Relaxed structures: P-3m1 MgI2(0001) on R-3m KDyS2(0001)

2 cells of MgI2(0001) on 2 of KDyS2(0001), with [11-20] along [11-20]; the film is strained by −3.3% and −3.3% in the plane and +1.9% along its normal. The learned potential PET-MAD placed the film on the substrate, for up to three pairs of terminations. DFT then relaxed up to 6 Å on each side of the interface, with the rest of the substrate held and the rest of the film rigid, and the same atoms of each slab alone.

The interface (6 Dy, 12 I, 6 K, 6 Mg and 12 S atoms), relaxed in r2SCAN+rVV10:
42
Lattice="-2.0092 3.48 0 -6.0276 -3.48 0 0 0 56" pbc="T T F"
K -4.044 -0.016 7.334
S -6.024 -1.156 9.213
S -2.017 -1.163 9.176
Dy -4.04 -2.331 10.703
Dy -1.995 1.166 10.657
S -4.004 0.01 12.173
S -0.016 -0.008 12.174
K -6.028 -1.16 14.305
K -2.009 -1.16 14.305
S -4.018 -2.32 16.46
S -2.009 1.16 16.46
Dy -4.018 0 17.942
Dy 0 0 17.942
S -6.028 -1.16 19.424
S -2.009 -1.16 19.424
K -4.018 -2.32 21.579
K -2.009 1.16 21.579
S -8.023 0.005 23.727
S -4.026 -0.007 23.732
Dy -6.045 -1.174 25.226
Dy -3.995 2.33 25.196
S -6.026 1.157 26.7
S -2.003 1.161 26.686
K -4 0.005 28.496
I -5.979 1.167 31.393
I -1.929 1.182 31.363
Mg -5.976 -1.152 33.12
Mg -3.94 2.341 33.077
I -7.973 0.014 34.826
I -3.95 0.015 34.802
I -5.955 1.169 38.394
I -1.936 1.169 38.394
Mg -5.956 -1.151 40.105
Mg -3.947 2.329 40.105
I -7.965 0.009 41.814
I -3.947 0.009 41.814
I -5.946 1.17 45.347
I -1.928 1.17 45.347
Mg -5.946 -1.149 47.05
Mg -3.937 2.331 47.05
I -7.956 0.009 48.751
I -3.938 0.009 48.751

The slab of R-3m KDyS2(0001) alone (6 Dy, 6 K and 12 S atoms), relaxed in r2SCAN+rVV10:
24
Lattice="-2.0092 3.48 0 -6.0276 -3.48 0 0 0 34.56" pbc="T T F"
K -4.044 -0.016 6.674
S -2.017 -1.163 8.516
S -6.024 -1.156 8.553
Dy -4.04 -2.331 10.043
Dy -1.995 1.166 9.996
S -4.004 0.01 11.512
S -0.016 -0.008 11.513
K -6.028 -1.16 13.645
K -2.009 -1.16 13.645
S -4.018 -2.32 15.799
S -2.009 1.16 15.799
Dy -4.018 0 17.282
Dy 0 0 17.282
S -6.028 -1.16 18.764
S -2.009 -1.16 18.764
K -4.018 -2.32 20.919
K -2.009 1.16 20.919
S -8.023 0.007 23.07
S -4.033 -0.009 23.071
Dy -3.999 2.33 24.533
Dy -6.048 -1.174 24.572
S -6.024 1.161 26.05
S -2.012 1.157 26.021
K -3.998 0.011 27.859

The strained slab of P-3m1 MgI2(0001) alone (12 I and 6 Mg atoms), relaxed in r2SCAN+rVV10:
18
Lattice="-2.0092 3.48 0 -6.0276 -3.48 0 0 0 30.72" pbc="T T F"
I -5.938 1.159 6.715
I -1.918 1.158 6.713
Mg -5.938 -1.159 8.419
Mg -3.928 2.32 8.417
I -7.947 -0.001 10.122
I -3.928 -0.003 10.121
I -5.939 1.165 13.649
I -1.921 1.165 13.649
Mg -5.941 -1.155 15.36
Mg -3.932 2.325 15.36
I -7.95 0.005 17.069
I -3.931 0.005 17.069
I -5.931 1.166 20.603
I -1.913 1.166 20.603
Mg -5.931 -1.153 22.306
Mg -3.922 2.327 22.306
I -7.941 0.006 24.007
I -3.923 0.006 24.007
